Relaxed point defects in CdBe2Zn2S5 (C2)

Each is one defect in a periodic cell, named by the atoms that it adds and removes. Nearby atoms may have rearranged, and its site needn't be the most stable one. Unless it was free, the lattice is the bulk crystal's, which may come from another functional.

P in place of one S atom (Be10Cd5PS24Zn10, charge +1), relaxed in r2SCAN+rVV10:
50
Lattice="-5.867 5.2797 -5.6746 -0.0759 7.9195 5.7521 6.0188 5.2797 -5.8296" pbc="T T T"
Cd 0.147 10.597 -11.425
Zn -1.175 10.579 -8.033
S 0.819 9.484 -7.587
Be 2.497 10.559 -6.97
Be -3.42 7.909 -6.908
S 3.939 9.135 -6.302
S -1.972 6.509 -6.247
S -1.861 11.795 -6.173
Cd 0.067 7.888 -5.806
Cd 0.154 13.186 -5.7
S 2.066 6.408 -5.414
S -3.856 9.192 -5.26
S 2.148 11.747 -5.247
Be 3.456 7.768 -4.709
Be -2.366 5.275 -4.563
Be -2.396 10.575 -4.562
S 5.212 6.884 -3.98
S -0.77 9.462 -4.029
S -0.686 4.182 -3.922
S -0.635 14.752 -3.932
Zn 1.33 5.269 -3.505
Zn 1.175 10.557 -3.518
Zn 1.34 15.868 -3.466
Zn -4.61 7.922 -3.449
S 3.018 14.321 -2.966
S 3.034 3.78 -2.935
S 2.42 8.598 -2.911
S -2.924 6.437 -2.843
S -2.937 11.705 -2.834
Zn -1.253 2.636 -2.3
Zn -1.191 7.948 -2.335
Zn 5.113 10.925 -2.28
Zn -1.232 13.212 -2.294
P 0.979 7.107 -2.125
S 0.734 12.056 -1.848
S -5.157 9.425 -1.747
Be 2.434 13.143 -1.306
Be -3.48 10.559 -1.118
Be 2.531 7.853 -0.881
S 3.924 11.783 -0.601
S -2.032 9.153 -0.516
Cd -0.04 5.18 0.014
Cd -0.017 10.54 0.007
S -3.923 11.807 0.543
S 2.06 9.225 0.554
Be 3.569 10.56 1.136
Be -2.448 7.933 1.15
S -0.674 6.895 1.684
Zn 1.306 7.992 2.337
S 0.654 9.474 3.972

P in place of one S atom (Be10Cd5PS24Zn10, charge +3), loosely relaxed in r2SCAN+rVV10:
50
Lattice="-5.867 5.2797 -5.6746 -0.0759 7.9195 5.7521 6.0188 5.2797 -5.8296" pbc="T T T"
Zn -1.172 10.488 -8.094
S 0.816 9.456 -7.603
Be 2.485 10.519 -6.962
Be -3.435 7.908 -6.875
S -2.003 6.559 -6.225
S -1.845 11.651 -6.188
Cd -0.002 7.989 -5.771
Cd 0.127 13.112 -5.668
S 2.033 6.584 -5.283
S -3.828 9.128 -5.202
S 2.135 11.697 -5.22
Be 3.737 7.625 -5.118
Be -2.357 5.261 -4.587
Be -2.307 10.441 -4.514
S -0.662 4.205 -3.976
S 5.236 6.805 -4.043
S -0.701 14.81 -4.048
S -0.604 9.443 -3.837
Zn 1.33 5.258 -3.514
Zn -4.54 7.808 -3.459
Zn 1.295 15.871 -3.503
Zn 1.214 10.765 -3.333
S 2.964 14.347 -2.965
S 2.977 3.757 -2.947
S -2.904 11.67 -2.854
S -2.894 6.345 -2.836
Zn 5.154 10.256 -2.555
Zn -1.28 2.645 -2.419
Zn -1.398 13.387 -2.355
Zn -1.256 7.883 -2.264
S 0.807 6.812 -1.878
P 3.01 10.16 -1.801
S 0.543 12.333 -1.806
S -4.946 9.243 -1.687
Be 2.222 13.375 -1.26
Be -3.374 10.488 -1.098
Be 2.354 7.395 -0.803
S 3.672 11.892 -0.658
S -2.002 3.868 -0.56
S -1.954 9.075 -0.422
Cd 0.039 5.197 -0.093
Cd -0.083 10.632 -0.079
S 2.184 9.295 -0.002
Cd -5.866 13.198 0.034
S -3.904 11.765 0.502
Be 3.54 10.643 1.128
Be -2.48 7.855 1.226
S -0.76 6.698 1.793
Zn 1.094 7.625 2.675
S 0.652 9.485 3.843

P in place of one S atom (Be10Cd5PS24Zn10, atomic moments summing to 0.6 μB), relaxed in r2SCAN+rVV10:
50
Lattice="-5.867 5.2797 -5.6746 -0.0759 7.9195 5.7521 6.0188 5.2797 -5.8296" pbc="T T T"
Zn -1.171 10.566 -8.039
S 0.807 9.448 -7.563
Be 2.493 10.538 -6.963
Be -3.42 7.902 -6.886
S 3.956 9.12 -6.335
S -1.962 6.506 -6.232
S -1.911 11.789 -6.209
Cd 0.11 13.185 -5.755
Cd 0.076 7.883 -5.744
S 2.1 6.484 -5.258
S 2.11 11.77 -5.274
S -3.853 9.175 -5.226
Be -2.367 5.256 -4.559
Be 3.57 7.889 -4.642
Be -2.357 10.539 -4.551
S -0.684 4.157 -3.962
S 5.262 6.819 -4.021
S -0.683 9.415 -3.904
S -0.659 14.732 -3.946
Zn 1.301 10.552 -3.463
Zn 1.318 15.84 -3.46
Zn 1.317 5.25 -3.408
Zn -4.639 7.939 -3.405
S 3.035 3.752 -2.925
S -2.968 6.409 -2.85
S 3.03 9.068 -2.93
S 3.001 14.313 -2.917
S -2.932 11.693 -2.839
Zn 4.723 10.587 -2.4
Zn -1.246 2.627 -2.321
Zn -1.238 13.206 -2.291
Zn -1.251 7.869 -2.207
P 0.816 6.877 -1.849
S 0.749 12.093 -1.817
S -5.194 9.469 -1.75
Be 2.51 7.951 -1.176
Be 2.44 13.176 -1.188
Be -3.514 10.558 -1.116
S 3.93 11.79 -0.576
S -2.062 9.165 -0.466
Cd -0.058 5.228 -0.05
Cd 0.005 10.512 -0.014
S 2.061 9.172 0.493
S -3.927 11.794 0.558
Be 3.532 10.55 1.112
Be -2.452 7.906 1.189
S -0.734 6.828 1.758
Zn 1.252 7.929 2.278
S 0.674 9.461 3.929
Cd -0.076 7.912 5.746

P in place of one S atom (Be10Cd5PS24Zn10, charge +2, atomic moments summing to 0.6 μB), loosely relaxed in r2SCAN+rVV10:
50
Lattice="-5.867 5.2797 -5.6746 -0.0759 7.9195 5.7521 6.0188 5.2797 -5.8296" pbc="T T T"
Cd 0.156 10.587 -11.411
Zn -1.161 10.564 -8.035
S 0.819 9.475 -7.587
Be -3.423 7.888 -6.888
Be 2.491 10.546 -6.949
S 3.909 9.096 -6.301
S -1.973 6.502 -6.226
S -1.918 11.766 -6.174
Cd 0.067 7.873 -5.835
Cd 0.146 13.169 -5.692
S 2.067 6.4 -5.399
S -3.855 9.174 -5.239
S 2.137 11.73 -5.228
Be 3.488 7.73 -4.73
Be -2.36 5.278 -4.54
Be -2.413 10.549 -4.519
S 5.229 6.877 -3.959
S -0.756 9.424 -4.01
S -0.672 4.205 -3.886
S -0.649 14.726 -3.925
Zn 1.374 5.222 -3.515
Zn 1.148 10.586 -3.49
Zn 1.331 15.845 -3.463
Zn -4.589 7.908 -3.416
S 3.047 3.759 -2.914
S 2.422 8.59 -2.907
S 3.016 14.316 -2.946
S -2.897 6.429 -2.804
S -2.937 11.688 -2.812
Zn -1.245 2.622 -2.304
Zn -1.242 7.992 -2.262
Zn 5.14 10.931 -2.252
Zn -1.247 13.205 -2.272
P 1.005 7.124 -2.207
S 0.728 12.065 -1.821
S -5.148 9.415 -1.722
Be 2.441 13.134 -1.291
Be -3.481 10.565 -1.085
Be 2.652 7.979 -0.877
S 3.928 11.775 -0.584
S -2.028 9.166 -0.458
Cd -0.021 10.571 0.038
Cd -0.102 5.064 0.153
S 2.044 9.225 0.571
S -3.915 11.804 0.574
Be 3.582 10.563 1.146
Be -2.458 7.921 1.186
S -0.676 6.886 1.698
Zn 1.306 7.971 2.358
S 0.653 9.463 3.983

P in place of one S atom (Be20Cd10PS49Zn20, charge -1), relaxed in r2SCAN+rVV10:
100
Lattice="11.8859 5.2797 -0.155 5.7912 2.6398 11.4267 6.0188 -10.5593 -5.8296" pbc="T T T"
S 17.152 -3.725 -4.181
S 11.182 -6.34 -4.108
Zn 13.193 -5.297 -3.617
Zn 7.265 -7.92 -3.542
S 14.886 -1.518 -3.069
S 8.943 -4.145 -2.994
Zn 16.591 -5.265 -2.534
Zn 10.698 -7.956 -2.44
Zn 4.692 -5.28 -2.382
Zn 10.649 -2.647 -2.448
S 12.634 -3.752 -1.964
S 6.681 -6.378 -1.901
Be 8.371 -5.295 -1.271
Be 14.322 -2.663 -1.348
Be 8.387 -0.016 -1.288
Be 2.43 -2.659 -1.201
S 15.806 -4.043 -0.708
S 9.819 -6.691 -0.648
S 3.903 -4.059 -0.57
S 9.853 -1.423 -0.642
Cd 11.883 -5.363 -0.175
Cd 17.839 -2.66 -0.232
Cd 5.934 -2.66 -0.091
Cd 11.875 -0.027 -0.15
Cd 5.957 2.599 -0.02
S 19.861 -4.053 0.246
S 13.91 -1.416 0.324
S 13.951 -6.67 0.351
S 7.961 -4.048 0.398
S 7.994 1.206 0.374
S 2.015 -1.414 0.468
Be 9.45 -7.93 1.034
Be 15.396 -5.277 0.976
Be 9.446 -2.663 1.041
Be 15.382 -0.015 0.955
Be 9.433 2.622 1.035
Be 3.491 -0.019 1.113
S 11.141 -3.758 1.638
S 17.078 -1.094 1.579
S 5.176 -1.111 1.709
S 11.13 1.543 1.661
Zn 13.116 -2.64 2.137
Zn 13.118 2.655 2.133
Zn 7.184 -5.265 2.221
Zn 7.161 0.052 2.27
S 14.823 -4.133 2.693
S 8.872 -1.525 2.743
S 14.813 1.138 2.671
S 8.868 -6.785 2.761
S 2.912 1.129 2.824
S 8.9 3.793 2.752
Zn 16.523 -2.632 3.235
Zn 16.506 2.672 3.223
Zn 10.57 -5.278 3.3
Zn 10.529 0.006 3.305
S 18.498 -3.748 3.719
S 12.561 -6.377 3.778
S 12.544 -1.093 3.769
P 6.639 1.58 3.847
S 12.558 4.186 3.785
S 6.608 -3.732 3.859
Be 20.187 -2.656 4.325
Be 14.248 -5.291 4.406
Be 14.237 -0.007 4.385
Be 14.262 5.262 4.394
Be 8.305 -2.643 4.478
Be 8.315 2.634 4.489
S 15.708 -1.394 5.022
S 15.723 3.864 5.046
S 9.771 -4.058 5.109
S 9.803 1.229 5.132
Cd 17.75 -0.021 5.513
Cd 11.794 -2.661 5.582
Cd 5.883 0.043 5.577
Cd 11.815 2.622 5.604
S 19.777 -1.412 5.997
S 13.83 -4.038 6.07
S 13.843 1.224 6.069
S 7.896 -1.425 6.164
Be 21.246 -0.017 6.63
Be 15.302 -2.635 6.697
Be 15.314 2.624 6.699
Be 9.359 -0.024 6.783
S 16.998 1.535 7.334
S 11.057 -1.103 7.408
S 11.07 4.197 7.418
S 5.105 1.541 7.504
Zn 18.99 2.646 7.797
Zn 13.046 0.003 7.873
Zn 7.099 2.637 7.944
Zn 13.065 5.291 7.895
S 14.751 3.764 8.421
S 8.8 1.128 8.51
Zn 16.434 5.29 8.967
Zn 10.487 2.652 9.053
S 12.482 1.541 9.516
S 18.418 4.172 9.457
S 15.639 6.506 10.787
S 9.701 3.873 10.867
Cd 17.664 7.898 11.262
